Relaxed structures from a DFT study of C on Si's site near the interface of SiO2 on the polar faces of 4H-SiC

They can include metastable forms and reference structures, such as a clean host or a free molecule. Learned potentials proposed many of the starting structures, and made any amorphous part.

A periodic cell (C92H8O63Si119, charge -2), relaxed in HSE06:
282
Lattice="11.0972 0 0 -0.4268 11.089 0 -0.8096 0.6209 25.9901" pbc="T T T"
C 4.058 4.67 0.515
C 3.194 7.629 0.643
C 7.948 1.027 0.746
C 4.912 1.631 0.678
C 0.955 5.287 0.671
C 6.31 6.921 0.701
C 8.206 8.808 0.715
C 10.785 0.126 0.809
C 1.851 2.389 0.793
C 6.982 3.874 0.808
C 0.192 8.374 0.783
C 5.286 9.826 0.805
C 2.299 10.573 0.783
C 9.946 3.139 0.852
C 7.823 7.261 0.941
Si 10.647 6.627 1
C 8.776 6.308 1.109
Si 2.714 5.869 1.186
Si 3.605 2.914 1.252
Si 5.76 5.176 1.318
Si 7.029 10.25 1.299
Si 1.422 0.664 1.41
Si 6.577 2.162 1.379
Si 0.569 3.616 1.406
Si 8.621 4.451 1.444
Si 4.93 8.087 1.361
Si 1.887 8.823 1.366
Si 9.929 9.454 1.409
Si 4.014 11.045 1.39
Si 9.591 1.41 1.534
C 2.735 5.854 3.131
C 3.602 2.91 3.177
C 5.714 5.136 3.214
C -0.261 6.582 3.179
C 4.866 8.085 3.241
C 1.888 8.812 3.246
C 7.015 10.315 3.213
C 1.445 0.676 3.284
C 6.573 2.159 3.261
C 0.594 3.625 3.282
C 8.695 4.373 3.309
C 9.972 9.524 3.28
C 4.014 11.042 3.265
C 9.574 1.399 3.363
C 7.84 7.355 3.615
Si 5.295 3.41 3.846
Si 2.316 4.143 3.82
Si 4.43 6.358 3.832
Si 1.422 7.062 3.799
Si 6.158 0.433 3.872
Si 3.164 1.188 3.863
Si 0.185 1.914 3.929
Si 8.279 2.656 3.909
Si 10.419 4.902 3.858
Si 7.422 5.647 3.908
Si 9.556 7.779 3.889
Si 6.589 8.567 3.893
Si 3.586 9.303 3.874
Si 0.588 10.025 3.88
Si 8.704 10.747 3.912
C 2.325 4.135 5.739
C 4.439 6.356 5.745
C 1.475 7.076 5.732
C 6.146 0.435 5.769
C 3.163 1.184 5.77
C 0.18 1.907 5.807
C 8.278 2.632 5.793
C 5.288 3.39 5.754
C 10.42 4.865 5.77
C 7.408 5.558 5.808
C 9.62 7.824 5.807
C 6.523 8.621 5.803
C 3.577 9.315 5.772
C 0.603 10.043 5.782
C 8.701 10.755 5.8
Si 7.848 7.344 6.254
Si 1.462 0.676 6.399
Si 9.558 1.395 6.387
Si 6.565 2.151 6.377
Si 3.592 2.904 6.382
Si 0.614 3.646 6.369
Si 8.709 4.365 6.382
Si 5.71 5.116 6.377
Si 2.743 5.859 6.369
Si -0.225 6.59 6.371
Si 4.857 8.087 6.39
Si 1.88 8.798 6.374
Si 9.999 9.53 6.405
Si 6.984 10.294 6.418
Si 4.016 11.033 6.387
C 7.847 7.343 8.211
C 1.463 0.676 8.299
C 9.563 1.399 8.268
C 6.564 2.136 8.27
C 3.597 2.893 8.291
C 0.63 3.634 8.261
C 8.722 4.36 8.271
C 5.702 5.118 8.264
C 2.74 5.848 8.283
C -0.221 6.582 8.26
C 4.86 8.07 8.289
C 1.888 8.801 8.281
C 9.998 9.548 8.298
C 7 10.298 8.313
C 4.018 11.028 8.293
Si 10.028 3.113 8.849
Si 6.977 3.869 8.833
Si 9.141 6.131 8.808
Si 7.861 0.929 8.919
Si 4.867 1.659 8.934
Si 1.894 2.408 8.917
Si 4.015 4.618 8.916
Si 1.037 5.351 8.907
Si 6.159 6.843 8.872
Si 3.168 7.569 8.915
Si 0.18 8.305 8.895
Si 8.28 9.044 8.888
Si 5.293 9.79 8.92
Si 2.315 10.526 8.908
Si -0.68 11.272 8.908
C 10.044 3.096 10.716
C 6.971 3.852 10.69
C 9.149 6.127 10.67
C 7.867 0.931 10.835
C 1.896 2.412 10.832
C 4.023 4.613 10.829
C 1.041 5.343 10.825
C 6.154 6.835 10.784
C 3.177 7.57 10.828
C 0.182 8.299 10.795
C 8.284 9.048 10.796
C 5.296 9.789 10.831
C 2.315 10.527 10.806
C -0.68 11.28 10.807
C 4.867 1.654 10.871
Si 8.722 4.36 11.081
Si 1.46 0.678 11.403
Si 6.594 2.17 11.445
Si 5.759 5.098 11.378
Si 2.751 5.846 11.45
Si -0.271 6.563 11.385
Si 7.871 7.303 11.376
Si 1.884 8.801 11.414
Si 10 9.545 11.387
Si 7.011 10.282 11.429
Si 9.577 1.43 11.452
Si 3.589 2.905 11.492
Si 0.593 3.623 11.452
Si 4.889 8.062 11.453
Si 4.01 11.001 11.474
C 8.73 4.338 12.809
C 1.468 0.678 13.266
C 5.808 5.082 13.265
C -0.294 6.53 13.293
C 7.892 7.268 13.278
C 1.87 8.796 13.295
C 10.007 9.557 13.264
C 7.014 10.277 13.323
C 9.573 1.452 13.438
C 6.611 2.177 13.383
C 0.555 3.625 13.413
C 2.775 5.859 13.36
C 4.91 8.055 13.402
C 4.012 10.98 13.404
C 3.574 2.921 13.461
Si 10.184 4.792 13.836
Si 7.629 5.437 13.781
Si 9.587 7.811 13.834
Si 8.347 2.882 13.867
Si 4.548 6.298 13.913
Si 1.41 7.07 13.888
Si 6.656 8.523 13.949
Si 0.609 10.044 13.877
Si 8.72 10.771 13.926
Si 6.167 0.425 13.953
Si 3.154 1.147 13.955
Si 0.216 1.873 13.991
Si 5.34 3.415 13.952
Si 2.24 4.195 14.032
Si 3.549 9.213 14.027
C 8.709 4.407 15.126
H 1.25 7.14 15.337
O 4.79 6.165 15.546
O 9.533 7.933 15.468
O 0.665 10.208 15.526
O 6.089 0.413 15.573
O 2.949 1.026 15.588
O 5.505 3.628 15.587
O 6.984 8.551 15.584
O 8.726 10.5 15.56
O 0.423 1.651 15.656
O 1.998 4.476 15.654
O 3.329 8.934 15.652
Si 8.479 8.987 16.115
Si 1.527 0.537 16.209
H 8.692 4.446 16.211
Si 5.187 4.917 16.507
Si 6.241 0.706 17.134
H 10.403 1.734 17.081
Si 2.403 5.129 17.083
O 2.433 6.744 17.086
Si 3.079 8.235 17.105
O 7.469 1.725 17.342
O 3.886 4.583 17.403
O 6.277 5.272 17.641
O 4.905 1.42 17.712
O 8.741 8.914 17.684
O 4.535 8.16 17.794
O 1.23 11.479 17.809
O 10.035 1.514 17.947
O 6.078 10.366 17.86
O 2.093 9.088 18.063
O 1.513 4.565 18.307
Si 8.626 2.118 18.396
O 8.716 3.743 18.485
Si 5.578 9.038 18.643
O 8.948 6.447 18.706
Si 8.393 7.957 18.932
Si 1.487 10.313 18.931
Si 4.567 2.181 19.101
O 6.782 8.042 19.053
O 3.002 2.549 19.19
Si 5.889 5.009 19.233
O 5.486 3.456 19.37
Si 8.709 5.03 19.472
Si 1.917 3.659 19.605
O 0.074 10.012 19.637
H 4.849 5.905 19.724
O 8.216 1.435 19.803
O 4.859 9.535 19.985
O 0.563 2.957 20.142
O 7.233 5.179 20.119
O 9.068 8.566 20.248
O 2.521 10.654 20.152
O 4.978 1.142 20.253
O 9.815 4.788 20.607
Si 4.071 10.755 20.67
O 2.536 4.566 20.816
Si -0.974 9.647 20.815
Si 8.712 1.129 21.31
Si -0.455 3.558 21.266
O 9.271 10.925 21.327
O 1.296 6.693 21.638
O 9.614 2.414 21.737
O -0.157 8.939 22.015
Si 1.775 5.208 22.108
O 7.376 0.918 22.221
O 4.539 10.686 22.21
O 0.515 4.193 22.405
Si 0.366 7.557 22.66
O -0.849 6.536 22.973
Si 5.645 11.506 23.096
O 2.618 5.437 23.455
O 5.233 1.538 23.865
O 1.255 7.851 23.98
O 8.851 4.586 24.2
O 6.736 8.195 24.216
O 4.175 3.69 24.28
O 5.083 6.007 24.318
O 3.981 8.232 24.29
O 2.315 10.11 24.347
O 6.165 10.586 24.291
O 2.645 1.574 24.381
O 9.739 2.115 24.384
Si 9.87 5.891 24.412
O 8.682 10.44 24.386
O -0.032 11.334 24.37
Si 3.707 5.166 24.635
Si 4.092 2.191 24.794
Si 5.363 7.527 24.82
Si 2.471 8.563 24.787
Si 7.336 9.613 24.846
Si 10.022 0.607 24.948
Si 1.473 11.339 24.939
Si 8.779 3.218 25.12
O 0.117 5.427 25.262
O 9.391 7.136 25.255
O 7.441 2.18 25.367
H 0.957 3.025 25.691
H 6.228 4.498 25.706
H -0.617 9.112 25.686
H 4.457 10.446 25.704

A periodic cell (C91H8O63Si120), relaxed in r2SCAN:
282
Lattice="11.0972 0 0 -0.4268 11.089 0 -0.8096 0.6209 25.9901" pbc="T T T"
C 4.017 4.691 0.5
C 6.156 6.88 0.491
Si 8.008 7.215 0.485
C 8.288 9.068 0.512
C 4.932 1.67 0.625
C 3.155 7.65 0.596
C 7.948 1.068 0.734
C 5.296 9.834 0.739
C 2.293 10.59 0.749
C 10.818 0.177 0.753
C 1.854 2.439 0.764
C 7.04 3.942 0.809
C 0.787 5.396 0.786
C 0.153 8.296 0.832
C 9.94 3.175 0.858
Si 3.614 2.933 1.224
Si 5.737 5.183 1.249
Si 2.682 5.899 1.173
Si 7.043 10.313 1.209
Si 4.912 8.086 1.254
Si 1.887 8.832 1.345
Si 9.961 9.526 1.328
Si 4.031 11.061 1.332
Si 1.441 0.699 1.377
Si 6.599 2.201 1.354
Si 0.559 3.631 1.408
Si 9.605 1.424 1.515
Si 8.668 4.445 1.602
Si 10.735 6.669 1.63
C 8.811 6.429 1.833
C 2.79 5.83 3.129
C 4.953 8.024 3.149
C 7.093 10.251 3.135
C 6.624 2.115 3.242
C 3.646 2.888 3.157
C 5.785 5.1 3.18
C 8.14 7.076 3.209
C 1.956 8.789 3.233
C 10.031 9.48 3.239
C 4.068 11.017 3.214
C 1.492 0.659 3.258
C 9.63 1.353 3.346
C 0.644 3.601 3.287
C 8.764 4.25 3.422
C -0.113 6.557 3.433
Si 6.723 8.453 3.697
Si 6.21 0.376 3.835
Si 3.217 1.16 3.847
Si 5.343 3.365 3.835
Si 2.372 4.112 3.83
Si 4.501 6.309 3.804
Si 3.674 9.279 3.834
Si 0.237 1.878 3.934
Si 7.491 5.502 3.948
Si 1.581 7.056 3.901
Si 0.656 10.007 3.872
Si 8.773 10.707 3.885
Si 8.326 2.555 3.954
Si 10.488 4.815 3.974
Si 9.688 7.769 3.98
C 6.216 0.37 5.736
C 5.353 3.348 5.745
C 2.382 4.1 5.747
C 4.501 6.307 5.719
C 6.671 8.496 5.657
C 3.667 9.269 5.738
C 3.226 1.143 5.755
C 0.237 1.871 5.809
C 8.331 2.575 5.822
C 10.485 4.819 5.835
C 7.476 5.548 5.814
C 1.56 7.051 5.79
C 9.645 7.787 5.837
C 0.667 10.001 5.775
C 8.773 10.718 5.774
Si 4.95 8.028 6.339
Si 1.523 0.641 6.408
Si 9.62 1.352 6.41
Si 6.619 2.091 6.391
Si 3.652 2.863 6.391
Si 0.684 3.597 6.412
Si 8.766 4.313 6.417
Si 5.763 5.074 6.387
Si 2.816 5.815 6.401
Si -0.156 6.552 6.414
Si 7.917 7.287 6.383
Si 1.965 8.775 6.398
Si 10.061 9.51 6.426
Si 7.066 10.223 6.364
Si 4.083 10.991 6.38
C 1.52 0.643 8.302
C 9.619 1.357 8.28
C 6.613 2.092 8.274
C 3.652 2.856 8.295
C 0.686 3.598 8.287
C 8.769 4.323 8.286
C 5.758 5.079 8.267
C 2.804 5.811 8.299
C -0.167 6.555 8.283
C 7.902 7.304 8.258
C 4.937 8.034 8.251
C 1.953 8.775 8.289
C 10.056 9.514 8.306
C 7.055 10.24 8.272
C 4.075 10.991 8.284
Si 7.91 0.882 8.921
Si 1.951 2.372 8.942
Si 10.078 3.075 8.877
Si 7.026 3.824 8.86
Si 4.07 4.577 8.94
Si 1.096 5.319 8.937
Si 9.203 6.086 8.853
Si 6.203 6.802 8.902
Si 3.235 7.541 8.92
Si 0.242 8.278 8.922
Si 8.336 9.018 8.917
Si 5.35 9.753 8.918
Si 2.373 10.498 8.925
Si -0.621 11.24 8.932
Si 4.917 1.62 8.951
C 10.084 3.07 10.736
C 7.015 3.821 10.711
C 9.194 6.096 10.701
C 7.909 0.894 10.836
C 1.942 2.384 10.848
C 4.07 4.582 10.847
C 1.086 5.319 10.844
C 6.198 6.805 10.802
C 3.229 7.544 10.831
C 0.229 8.273 10.812
C 8.329 9.022 10.814
C 5.343 9.758 10.829
C 2.361 10.501 10.814
C -0.632 11.251 10.821
C 4.911 1.624 10.882
Si 8.763 4.329 11.126
Si 1.507 0.651 11.428
Si 5.802 5.068 11.413
Si -0.225 6.539 11.422
Si 7.913 7.277 11.411
Si 1.931 8.777 11.434
Si 10.046 9.519 11.418
Si 9.618 1.4 11.47
Si 6.636 2.136 11.47
Si 3.633 2.875 11.521
Si 0.637 3.597 11.477
Si 2.797 5.821 11.474
Si 4.934 8.037 11.478
Si 7.05 10.255 11.456
Si 4.054 10.972 11.49
C 8.765 4.318 12.85
C 1.504 0.655 13.284
C 5.842 5.061 13.295
C -0.259 6.514 13.327
C 7.926 7.251 13.311
C 1.905 8.776 13.309
C 10.042 9.537 13.288
C 7.044 10.26 13.347
C 9.61 1.432 13.447
C 6.646 2.154 13.407
C 0.592 3.605 13.427
C 2.81 5.839 13.38
C 4.944 8.035 13.424
C 4.044 10.957 13.411
C 3.61 2.899 13.485
Si 7.663 5.417 13.826
Si 8.382 2.858 13.907
Si 10.222 4.772 13.877
Si 4.577 6.28 13.944
Si 1.448 7.054 13.918
Si 9.62 7.796 13.879
Si 0.643 10.024 13.905
Si 8.754 10.759 13.948
Si 6.188 0.406 13.984
Si 3.19 1.125 13.98
Si 0.251 1.855 14.004
Si 5.373 3.393 13.987
Si 6.685 8.508 13.985
Si 3.58 9.197 14.049
Si 2.27 4.176 14.064
C 8.747 4.387 15.175
H 1.288 7.135 15.364
O 9.554 7.938 15.512
O 6.04 0.407 15.599
O 2.98 1.004 15.613
O 5.525 3.61 15.621
O 4.797 6.148 15.577
O 7.003 8.556 15.621
O 0.689 10.196 15.553
O 8.753 10.513 15.582
O 0.45 1.649 15.666
O 2 4.468 15.679
O 3.339 8.928 15.667
Si 1.547 0.534 16.233
Si 8.5 9.005 16.153
H 8.728 4.431 16.26
Si 5.185 4.897 16.544
H 10.406 1.767 17.074
Si 2.397 5.119 17.119
O 2.452 6.735 17.119
Si 3.073 8.238 17.126
Si 6.195 0.767 17.153
O 7.433 1.799 17.275
O 3.876 4.545 17.43
O 4.866 1.505 17.741
O 6.263 5.28 17.679
O 8.748 8.977 17.725
O 4.528 8.19 17.814
O 1.221 11.509 17.836
O 10.002 1.563 17.93
O 6.04 10.439 17.91
O 2.064 9.096 18.063
Si 8.588 2.187 18.339
O 1.484 4.582 18.343
O 8.699 3.808 18.479
O 8.929 6.495 18.688
Si 5.556 9.084 18.665
Si 8.372 7.996 18.948
Si 1.447 10.316 18.935
O 6.762 8.086 19.061
Si 4.532 2.239 19.153
O 2.976 2.637 19.335
Si 5.866 5.048 19.274
O 5.477 3.493 19.451
Si 8.681 5.09 19.469
O 0.026 10.014 19.629
O 8.123 1.507 19.73
Si 1.845 3.727 19.689
H 4.814 5.945 19.741
O 4.825 9.546 20.02
O 7.217 5.247 20.144
O 0.498 2.995 20.219
O 2.463 10.661 20.167
O 4.942 1.152 20.267
O 9.03 8.574 20.292
O 9.774 4.865 20.628
Si 4.009 10.767 20.668
Si 10.049 9.717 20.799
O 2.34 4.715 20.91
Si 8.613 1.194 21.227
O 9.183 11.008 21.237
Si -0.563 3.6 21.302
O 9.471 2.477 21.736
O 0.879 6.721 21.792
O 7.273 0.97 22.122
O -0.286 9.103 22.088
Si 1.53 5.291 22.204
O 4.432 10.722 22.232
O 0.328 4.221 22.522
Si 0.051 7.695 22.786
Si 5.956 0.568 22.989
O 9.77 6.949 23.242
O 2.391 5.576 23.546
O 5.163 1.76 23.692
O 0.999 7.953 24.077
O 3.775 8.233 24.115
O 6.5 8.474 24.13
O 4.003 3.78 24.225
O 8.608 4.655 24.209
O 4.977 6.063 24.159
O 8.621 10.634 24.186
O 2.262 10.15 24.3
O 6.053 10.875 24.29
O -0.06 11.392 24.321
O 2.607 1.619 24.366
O 9.759 2.262 24.382
Si 9.283 6.126 24.546
Si 3.595 5.257 24.587
Si 5.175 7.605 24.63
Si 4.046 2.279 24.722
Si 2.323 8.599 24.734
Si 7.245 9.898 24.685
Si 10.005 0.72 24.863
Si 1.44 11.381 24.898
Si 8.72 3.291 25.109
O 7.426 2.215 25.339
O 8.166 7.008 25.326
O -0.401 5.923 25.369
H 4.444 10.475 25.636
H 0.961 3.066 25.658
H 6.35 4.551 25.71
H -0.655 8.769 25.736
